Relaxed structures: F-43m SiC(100) on F-43m TiPtGe(100)

4 cells of SiC(100) on 2 of TiPtGe(100), with [01-1] along [001]; the film is strained by −3.5% and −3.5% in the plane and +2.5% along its normal. The learned potential PET-MAD placed the film on the substrate, for up to three pairs of terminations. DFT then relaxed up to 6 Å on each side of the interface, with the rest of the substrate held and the rest of the film rigid, and the same atoms of each slab alone.

The interface (36 C, 16 Ge, 16 Pt, 36 Si and 16 Ti atoms), relaxed in r2SCAN+rVV10:
120
Lattice="4.1981 4.1981 0 -4.1981 4.1981 0 0 0 57.6" pbc="T T F"
Pt -0.006 6.287 6.869
Ge 0 0.117 7.872
Ge -0.003 4.064 7.869
Ti -1.907 2.098 7.964
Ti 1.903 2.098 7.961
Pt -2.099 4.195 9.436
Pt 2.097 4.194 9.433
Ti 0 0.006 10.877
Ti 0 4.192 10.878
Ge -2.097 6.294 10.906
Ge 2.1 6.293 10.906
Pt 0 2.099 12.367
Pt 0 6.297 12.367
Ge 0 0 13.851
Ti -2.099 2.099 13.851
Ti 2.099 2.099 13.851
Ge 0 4.198 13.851
Pt -2.099 4.198 15.335
Pt 2.099 4.198 15.335
Ti 0 0 16.82
Ge -2.099 2.099 16.82
Ge 2.099 2.099 16.82
Ti 0 4.198 16.82
Pt 0 2.099 18.304
Pt 0 6.297 18.304
Ge 0 0 19.788
Ti -2.099 2.099 19.788
Ti 2.099 2.099 19.788
Ge 0 4.198 19.788
Pt -2.099 4.198 21.272
Pt 2.099 4.198 21.272
Ti 0 0 22.757
Ge -2.099 2.099 22.757
Ge 2.099 2.099 22.757
Ti 0 4.198 22.757
Pt 0 2.099 24.241
Pt 0 6.297 24.241
Ti -2.108 2.129 25.689
Ti 2.099 2.106 25.717
Ge -4.146 4.208 25.751
Ge 0.041 4.207 25.754
Pt -2.043 4.21 27.231
Pt 2.156 4.247 27.178
Ge -1.786 2.116 28.52
Ge -1.991 6.359 28.561
Ti -0.09 8.116 28.93
Ti -0.025 4.43 29
Pt 0.289 1.986 30.062
C 3.293 4.426 30.713
C -0.915 4.496 30.712
Si -2.167 5.419 31.711
Si 2.126 5.436 31.795
Si 0.067 7.473 31.828
Si -0.028 3.413 31.882
C -3.12 4.367 32.933
C 1.095 4.39 32.937
C -1.07 6.455 32.877
C -1.049 2.3 32.952
Si 0.014 1.226 34.029
Si 2.131 3.326 34.03
Si -0.006 5.429 34.024
Si -2.09 3.338 34.06
C 1.069 2.281 35.142
C 3.167 4.379 35.148
C 1.047 6.478 35.147
C -1.032 4.381 35.157
Si 0.019 3.329 36.26
Si -2.085 5.431 36.262
Si 2.108 5.429 36.256
Si 0.011 7.53 36.263
C -1.036 2.281 37.373
C -3.135 4.38 37.373
C 1.063 4.38 37.373
C -1.036 6.479 37.373
Si 0.013 1.231 38.487
Si -2.086 3.33 38.487
Si 2.112 3.33 38.487
Si 0.013 5.429 38.487
C 1.063 2.281 39.602
C -1.036 4.38 39.602
C 3.162 4.38 39.602
C 1.063 6.479 39.602
Si 0.013 3.33 40.717
Si -2.086 5.429 40.717
Si 2.112 5.429 40.717
Si 0.013 7.528 40.717
C -1.036 2.281 41.831
C -3.135 4.38 41.831
C 1.063 4.38 41.831
C -1.036 6.479 41.831
Si 0.013 1.231 42.946
Si -2.086 3.33 42.946
Si 2.112 3.33 42.946
Si 0.013 5.429 42.946
C 1.063 2.281 44.061
C -1.036 4.38 44.061
C 3.162 4.38 44.061
C 1.063 6.479 44.061
Si 0.013 3.33 45.17
Si -2.086 5.429 45.17
Si 2.112 5.429 45.17
Si 0.013 7.528 45.17
C -1.036 2.281 46.286
C -3.136 4.38 46.286
C 1.062 4.38 46.286
C -1.036 6.479 46.286
Si 0.01 1.236 47.395
Si -2.083 3.327 47.393
Si 2.115 3.327 47.393
Si 0.01 5.434 47.395
C 1.064 2.284 48.517
C -1.038 4.379 48.517
C 3.16 4.379 48.517
C 1.064 6.482 48.517
Si 0.153 3.47 49.619
Si -2.233 5.281 49.614
Si 1.965 5.281 49.614
Si 0.153 7.668 49.619
C -3.158 4.401 50.777
C 1.04 4.401 50.777

The strained slab of F-43m SiC(100) alone (36 C and 36 Si atoms), relaxed in r2SCAN+rVV10:
72
Lattice="4.1981 4.1981 0 -4.1981 4.1981 0 0 0 33.6" pbc="T T F"
C -1.414 4.083 6.845
C 3.541 4.841 6.86
Si -0.178 3.414 7.891
Si -2.084 5.319 7.891
Si 2.279 5.496 7.889
Si -0.002 7.777 7.889
C 1.054 4.451 8.883
C -1.047 6.551 8.883
C -1.046 2.354 9.121
C -3.144 4.451 9.121
Si 2.104 3.404 10.052
Si 0.002 5.5 10.05
Si 0.003 1.302 10.179
Si -2.094 3.403 10.181
C 1.074 2.374 11.228
C 3.132 4.432 11.232
C -1.026 4.472 11.232
C 1.032 6.529 11.228
Si 0.013 3.413 12.342
Si -2.085 5.511 12.342
Si 2.093 5.49 12.342
Si -0.007 7.591 12.342
C -1.046 2.353 13.454
C -3.145 4.452 13.454
C 1.053 4.452 13.454
C -1.046 6.551 13.454
Si 0.004 1.303 14.569
Si -2.095 3.402 14.569
Si 2.103 3.402 14.569
Si 0.004 5.501 14.569
C 1.053 2.353 15.684
C -1.046 4.452 15.684
C 3.152 4.452 15.684
C 1.053 6.551 15.684
Si 0.004 3.402 16.799
Si -2.095 5.501 16.799
Si 2.103 5.501 16.799
Si 0.004 7.6 16.799
C -1.046 2.353 17.913
C -3.145 4.452 17.913
C 1.053 4.452 17.913
C -1.046 6.551 17.913
Si 0.004 1.303 19.028
Si -2.095 3.402 19.028
Si 2.103 3.402 19.028
Si 0.004 5.501 19.028
C 1.053 2.353 20.143
C -1.046 4.452 20.143
C 3.152 4.452 20.143
C 1.053 6.551 20.143
Si 0.004 3.402 21.252
Si -2.096 5.501 21.252
Si 2.103 5.501 21.252
Si 0.004 7.6 21.252
C -1.045 2.352 22.368
C -3.146 4.452 22.368
C 1.052 4.452 22.368
C -1.045 6.551 22.368
Si 0 1.307 23.477
Si -2.092 3.399 23.474
Si 2.106 3.399 23.474
Si 0 5.505 23.477
C 1.054 2.355 24.599
C -1.048 4.451 24.598
C 3.151 4.451 24.598
C 1.054 6.553 24.599
Si 0.144 3.542 25.7
Si -2.243 5.353 25.695
Si 1.955 5.353 25.695
Si 0.144 7.74 25.7
C -3.168 4.473 26.859
C 1.03 4.473 26.859

The interface (36 C, 16 Ge, 16 Pt, 36 Si and 16 Ti atoms), relaxed in r2SCAN+rVV10:
120
Lattice="4.1981 4.1981 0 -4.1981 4.1981 0 0 0 57.6" pbc="T T F"
Pt -0.006 6.287 6.683
Ge 0 0.117 7.687
Ge -0.003 4.064 7.683
Ti -1.907 2.098 7.779
Ti 1.903 2.098 7.775
Pt -2.099 4.195 9.25
Pt 2.097 4.194 9.247
Ti 0 0.006 10.692
Ti 0 4.192 10.692
Ge -2.097 6.294 10.72
Ge 2.1 6.293 10.72
Pt 0 2.099 12.181
Pt 0 6.297 12.181
Ge 0 0 13.665
Ti -2.099 2.099 13.665
Ti 2.099 2.099 13.665
Ge 0 4.198 13.665
Pt -2.099 4.198 15.15
Pt 2.099 4.198 15.15
Ti 0 0 16.634
Ge -2.099 2.099 16.634
Ge 2.099 2.099 16.634
Ti 0 4.198 16.634
Pt 0 2.099 18.118
Pt 0 6.297 18.118
Ge 0 0 19.602
Ti -2.099 2.099 19.602
Ti 2.099 2.099 19.602
Ge 0 4.198 19.602
Pt -2.099 4.198 21.087
Pt 2.099 4.198 21.087
Ti 0 0 22.571
Ge -2.099 2.099 22.571
Ge 2.099 2.099 22.571
Ti 0 4.198 22.571
Pt 0 2.099 24.055
Pt 0 6.297 24.055
Ti -2.11 2.127 25.54
Ge 0.002 4.201 25.515
Ti -2.094 6.3 25.538
Ge -4.188 4.197 25.575
Pt 2.083 4.27 26.944
Pt -2.074 4.232 26.992
Ge 2.03 2.208 28.388
Ge -1.925 2.154 28.464
Ti -0.02 4.669 28.453
Pt 0.322 2.913 30.087
Ti 0.3 7.52 30.079
Si 2.651 5.06 30.511
Si -1.614 5.254 30.492
C 1.376 4.13 31.52
C -2.776 4.239 31.518
C -0.6 6.351 31.536
C -0.776 2.07 31.671
Si 2.482 3.14 32.646
Si 0.378 5.243 32.638
Si 0.373 1.065 32.68
Si -1.765 3.182 32.678
C 1.433 2.106 33.783
C -0.688 4.22 33.778
C 3.516 4.198 33.777
C 1.402 6.303 33.778
Si 0.368 3.162 34.882
Si -1.73 5.256 34.9
Si 2.466 5.258 34.883
Si 0.357 7.346 34.897
C -0.682 2.109 35.998
C -2.787 4.202 36.003
C 1.417 4.21 36
C -0.688 6.304 36.014
Si 0.365 1.059 37.115
Si -1.734 3.158 37.115
Si 2.464 3.158 37.115
Si 0.365 5.257 37.115
C 1.414 2.108 38.23
C -0.685 4.208 38.23
C 3.513 4.208 38.23
C 1.414 6.307 38.23
Si 0.365 3.158 39.345
Si -1.734 5.257 39.345
Si 2.464 5.257 39.345
Si 0.365 7.356 39.345
C -0.685 2.108 40.459
C -2.784 4.208 40.459
C 1.414 4.208 40.459
C -0.685 6.307 40.459
Si 0.365 1.059 41.574
Si -1.734 3.158 41.574
Si 2.464 3.158 41.574
Si 0.365 5.257 41.574
C 1.414 2.108 42.689
C -0.685 4.208 42.689
C 3.513 4.208 42.689
C 1.414 6.307 42.689
Si 0.365 3.158 43.804
Si -1.734 5.257 43.804
Si 2.464 5.257 43.804
Si 0.365 7.356 43.804
C -0.674 2.098 44.914
C -2.795 4.219 44.914
C 1.403 4.219 44.914
C -0.674 6.296 44.914
Si -1.735 3.158 45.992
Si 2.463 3.158 45.992
Si 0.364 1.058 46.064
Si 0.364 5.256 46.064
C 1.463 2.159 47.146
C -0.737 4.158 47.145
C 3.461 4.158 47.145
C 1.463 6.357 47.146
Si 0.362 3.159 48.276
Si -1.736 5.257 48.278
Si 2.462 5.257 48.278
Si 0.362 7.358 48.276
C -0.232 1.655 49.252
C -3.24 4.661 49.252
C 0.958 4.661 49.252
C -0.232 5.853 49.252
Si 0.375 1.079 50.91
Si 0.375 5.277 50.91

The strained slab of F-43m SiC(100) alone (36 C and 36 Si atoms), relaxed in r2SCAN+rVV10:
72
Lattice="4.1981 4.1981 0 -4.1981 4.1981 0 0 0 34.56" pbc="T T F"
Si -1.849 5.066 6.824
Si 2.349 5.066 6.824
C -1.26 1.438 8.493
C -2.42 4.477 8.492
C 1.779 4.476 8.493
C -1.26 5.636 8.493
Si 0.259 0.858 9.464
Si -1.84 2.958 9.464
Si 2.358 2.957 9.465
Si 0.259 5.056 9.464
C 1.255 1.961 10.596
C -0.737 3.953 10.596
C 3.462 3.953 10.596
C 1.255 6.159 10.595
Si -1.84 5.056 11.673
Si 2.358 5.056 11.673
Si 0.259 2.957 11.754
Si 0.259 7.155 11.754
C -0.802 1.895 12.825
C -2.878 4.018 12.825
C 1.321 4.018 12.825
C -0.802 6.093 12.825
Si 0.259 0.857 13.938
Si -1.84 2.956 13.938
Si 2.358 2.956 13.938
Si 0.259 5.055 13.938
C 1.309 1.907 15.053
C -0.79 4.006 15.053
C 3.408 4.006 15.053
C 1.309 6.105 15.053
Si 0.259 2.956 16.168
Si -1.84 5.055 16.168
Si 2.358 5.055 16.168
Si 0.259 7.154 16.168
C -0.79 1.907 17.282
C -2.889 4.006 17.282
C 1.309 4.006 17.282
C -0.79 6.105 17.282
Si 0.259 0.857 18.397
Si -1.84 2.956 18.397
Si 2.358 2.956 18.397
Si 0.259 5.055 18.397
C 1.309 1.907 19.512
C -0.79 4.006 19.512
C 3.408 4.006 19.512
C 1.309 6.105 19.512
Si 0.259 2.956 20.627
Si -1.84 5.055 20.627
Si 2.358 5.055 20.627
Si 0.259 7.154 20.627
C -0.78 1.896 21.737
C -2.901 4.017 21.737
C 1.297 4.017 21.737
C -0.78 6.094 21.737
Si -1.841 2.956 22.815
Si 2.357 2.956 22.815
Si 0.258 0.857 22.887
Si 0.258 5.055 22.887
C 1.357 1.957 23.969
C -0.842 3.957 23.968
C 3.356 3.957 23.968
C 1.357 6.155 23.969
Si 0.257 2.958 25.099
Si -1.841 5.055 25.101
Si 2.357 5.055 25.101
Si 0.257 7.156 25.099
C -0.338 1.453 26.075
C -3.345 4.46 26.075
C 0.853 4.46 26.075
C -0.338 5.651 26.075
Si 0.27 0.877 27.733
Si 0.27 5.076 27.733
